Relaxed crystal structures

Ni3Ge (Pm-3m), relaxed in r2SCAN:
{"group": "Pm-3m", "cell": {"a": 3.533}, "sites": [["Ni", "3c", 0, 0.5, 0.5], ["Ge", "1a", 0, 0, 0]]}

MgB (R-3m), relaxed in r2SCAN:
{"group": "R-3m", "cell": {"a": 3.122, "c": 17.937}, "sites": [["Mg", "6c", 0, 0, 0.0925], ["B", "6c", 0, 0, 0.3331]]}

Ta2Mo (I4/mmm), relaxed in r2SCAN:
{"group": "I4/mmm", "cell": {"a": 3.231, "c": 9.835}, "sites": [["Ta", "4e", 0, 0, 0.3409], ["Mo", "2a", 0, 0, 0]]}

Ta2Tc (I4/mmm), relaxed in r2SCAN:
{"group": "I4/mmm", "cell": {"a": 3.184, "c": 9.836}, "sites": [["Ta", "4e", 0, 0, 0.3406], ["Tc", "2a", 0, 0, 0]]}

ZrIn (P4/mmm), relaxed in r2SCAN:
{"group": "P4/mmm", "cell": {"a": 3.146, "c": 4.432}, "sites": [["Zr", "1a", 0, 0, 0], ["In", "1d", 0.5, 0.5, 0.5]]}

MgB (Cmcm), relaxed in r2SCAN:
{"group": "Cmcm", "cell": {"a": 3.605, "b": 8.717, "c": 3.12}, "sites": [["Mg", "4c", 0, 0.1456, 0.25], ["B", "4c", 0, 0.4597, 0.25]]}
